Relaxed crystal structures

KH2AsO4 (Cc), relaxed in r2SCAN+rVV10:
{"group": "Cc", "cell": {"a": 7.029, "b": 10.712, "c": 6.393, "beta": 122.66}, "sites": [["As", "4a", 0, 0.8813, 0], ["K", "4a", 0.4999, 0.8834, -0.0001], ["O", "4a", 0.9896, 0.8339, 0.2527], ["O", "4a", 0.0954, 0.7507, 0.924], ["O", "4a", 0.7412, 0.9131, 0.7604], ["O", "4a", 0.1825, 0.9983, 0.0821], ["H", "4a", 0.0693, 0.9013, 0.3893], ["H", "4a", 0.1572, 0.6853, 0.0653]]}

GeH3AsO6 (P63), relaxed in r2SCAN+rVV10:
{"group": "P6_3", "cell": {"a": 4.962, "c": 9.11}, "sites": [["Ge", "2b", "1/3", "2/3", 0], ["As", "2b", "2/3", "1/3", -0.0034], ["O", "6c", 0.3715, 0.0076, 0.1166], ["O", "6c", 0.6208, 0.0069, 0.8944], ["H", "6c", 0.3765, 0.0089, 0.2291]]}

GeH3AsO6 (P63), relaxed in r2SCAN:
{"group": "P6_3", "cell": {"a": 4.982, "c": 9.164}, "sites": [["Ge", "2b", "1/3", "2/3", 0], ["As", "2b", "2/3", "1/3", -0.0036], ["O", "6c", 0.373, 0.0075, 0.1166], ["O", "6c", 0.6183, 0.0069, 0.8952], ["H", "6c", 0.3782, 0.0094, 0.2277]]}

H3SiAsO6 (P63), relaxed in r2SCAN+rVV10:
{"group": "P6_3", "cell": {"a": 4.819, "c": 8.976}, "sites": [["Si", "2b", "1/3", "2/3", 0], ["As", "2b", "2/3", "1/3", -0.0037], ["O", "6c", 0.3676, -0.0072, 0.1153], ["O", "6c", 0.6126, -0.0077, 0.8957], ["H", "6c", 0.3687, 0.0011, 0.2298]]}

NiH3AsO6 (P63), relaxed in r2SCAN+rVV10:
{"group": "P6_3", "cell": {"a": 4.859, "c": 9.014}, "sites": [["Ni", "2b", "1/3", "2/3", 0], ["As", "2b", "2/3", "1/3", -0.0074], ["O", "6c", 0.356, 0.0071, 0.1095], ["O", "6c", 0.6229, 0.0006, 0.8883], ["H", "6c", 0.3826, 0.0081, 0.2227]]}

CoH3AsO6 (P21), relaxed in r2SCAN+rVV10:
{"group": "P2_1", "cell": {"a": 4.851, "b": 9.026, "c": 4.884, "beta": 119.76}, "sites": [["Co", "2a", 0.2032, 0, 0.3295], ["H", "2a", 0.1322, 0.7777, 0.9993], ["H", "2a", 0.1446, 0.2202, 0.6277], ["H", "2a", 0.4723, 0.7219, 0.6155], ["As", "2a", 0.1246, 0.4978, 0.3304], ["O", "2a", 0.0699, 0.3901, 0.6153], ["O", "2a", 0.0717, 0.6113, 0.0013], ["O", "2a", 0.1855, 0.8865, 0.9995], ["O", "2a", 0.19, 0.1104, 0.6478], ["O", "2a", 0.4463, 0.6121, 0.6411], ["O", "2a", 0.4485, 0.3897, 0.3754]]}

GeH2As2O8·H2O (P1), relaxed in r2SCAN+rVV10:
{"group": "P1", "cell": {"a": 4.901, "b": 4.892, "c": 8.465, "alpha": 88.49, "beta": 87.14, "gamma": 119.82}, "sites": [["Ge", "1a", 0, 0, 0], ["As", "1a", 0.3072, 0.6483, 0.1832], ["As", "1a", 0.6919, 0.3537, 0.8194], ["O", "1a", 0.2695, 0.2986, 0.1377], ["O", "1a", 0.6611, 0.9633, 0.1295], ["O", "1a", -0.0002, 0.6868, 0.1339], ["O", "1a", 0.7215, 0.6966, 0.869], ["O", "1a", 0.3399, 0.0355, 0.8719], ["O", "1a", 0.9976, 0.3122, 0.8692], ["O", "1a", 0.2802, 0.6373, 0.3867], ["O", "1a", 0.7158, 0.3668, 0.6154], ["O", "1a", 0.8645, 0.9327, 0.4798], ["H", "1a", -0.1169, 0.1202, 0.5277], ["H", "1a", 0.0217, 1.0088, 0.3912], ["H", "1a", 0.8043, 0.587, 0.5715], ["H", "1a", 0.4986, 0.7504, 0.4229]]}

GeH3AsO6 (P1), relaxed in r2SCAN+rVV10:
{"group": "P1", "cell": {"a": 4.963, "b": 4.974, "c": 4.861, "alpha": 78.74, "beta": 111.92, "gamma": 119.99}, "sites": [["Ge", "1a", 0.3333, 0.6667, 0], ["As", "1a", 0.6636, 0.3323, 0.9953], ["O", "1a", 0.4648, 0.005, 0.2388], ["O", "1a", 0.0773, 0.3637, 0.2346], ["O", "1a", 0.7187, 0.6231, 0.2345], ["O", "1a", 0.5426, 0.01, 0.7876], ["O", "1a", 0.9147, 0.6156, 0.7874], ["O", "1a", 0.3073, 0.3797, 0.7882], ["H", "1a", 0.5048, 0.0164, 0.4591], ["H", "1a", 0.1574, 0.3565, 0.4632], ["H", "1a", 0.7999, 0.6151, 0.4641]]}

H3SiAsO6 (P1), relaxed in r2SCAN+rVV10:
{"group": "P1", "cell": {"a": 4.825, "b": 4.825, "c": 4.766, "alpha": 79.53, "beta": 111.08, "gamma": 120.02}, "sites": [["Si", "1a", 0.3333, 0.6667, 0], ["As", "1a", 0.6638, 0.3329, 0.9928], ["O", "1a", 0.4561, 0.9912, 0.2341], ["O", "1a", 0.089, 0.3758, 0.2308], ["O", "1a", 0.7053, 0.6292, 0.2308], ["O", "1a", 0.536, 0.9929, 0.789], ["O", "1a", 0.9325, 0.6207, 0.789], ["O", "1a", 0.3042, 0.387, 0.7898], ["H", "1a", 0.4939, -0.0018, 0.4592], ["H", "1a", 0.1674, 0.367, 0.4636], ["H", "1a", 0.8044, 0.6345, 0.4634]]}

NaH2AsO4 (Cc), relaxed in r2SCAN+rVV10:
{"group": "Cc", "cell": {"a": 6.509, "b": 10.136, "c": 5.943, "beta": 121.64}, "sites": [["As", "4a", 0, 0.8796, 0], ["Na", "4a", 0.4973, 0.8912, -0.008], ["O", "4a", 0.9866, 0.8196, 0.2654], ["O", "4a", 0.081, 0.743, 0.8889], ["O", "4a", 0.7282, 0.9269, 0.7571], ["O", "4a", 0.2082, 0.9973, 0.1023], ["H", "4a", 0.0773, 0.888, 0.413], ["H", "4a", 0.1423, 0.6719, 0.034]]}

GeH3AsO6 (Pc), relaxed in r2SCAN+rVV10:
{"group": "Pn", "cell": {"a": 4.796, "b": 5.067, "c": 6.991, "beta": 90.39}, "sites": [["Ge", "2a", 0, 0.2569, 0], ["As", "2a", 0.4674, 0.7481, 0.0172], ["O", "2a", 0.1247, 0.2135, 0.2688], ["O", "2a", 0.3444, 0.7415, 0.2572], ["O", "2a", 0.6783, 0.05, 0.0801], ["O", "2a", 0.7965, 0.5557, 0.0822], ["O", "2a", 0.3087, 0.454, 0.9376], ["O", "2a", 0.1837, 0.9483, 0.9382], ["H", "2a", 0.2014, 0.0284, 0.2674], ["H", "2a", 0.674, 0.0613, 0.2267], ["H", "2a", 0.3164, 0.4364, 0.7285]]}

Ge(AsO4)(OH)·H2O (P-1), relaxed in r2SCAN+rVV10:
{"group": "P-1", "cell": {"a": 6.321, "b": 6.201, "c": 5.805, "alpha": 81.29, "beta": 76.95, "gamma": 87.35}, "sites": [["As", "2i", 0.7471, 0.7452, -0.0028], ["Ge", "2i", 0.7329, 0.2291, 0.1476], ["O", "2i", 0.783, 0.9227, 0.1814], ["O", "2i", 0.6562, 0.5172, 0.1828], ["O", "2i", 0.9869, 0.7272, 0.8021], ["O", "2i", 0.5657, 0.8345, 0.8306], ["O", "2i", 0.807, 0.2765, 0.8222], ["O", "2i", 0.6457, 0.1773, 0.4909], ["H", "2i", 0.6447, 0.0249, 0.5691], ["H", "2i", 0.705, 0.2598, 0.5984], ["H", "2i", 0.9497, 0.2118, 0.7682]]}
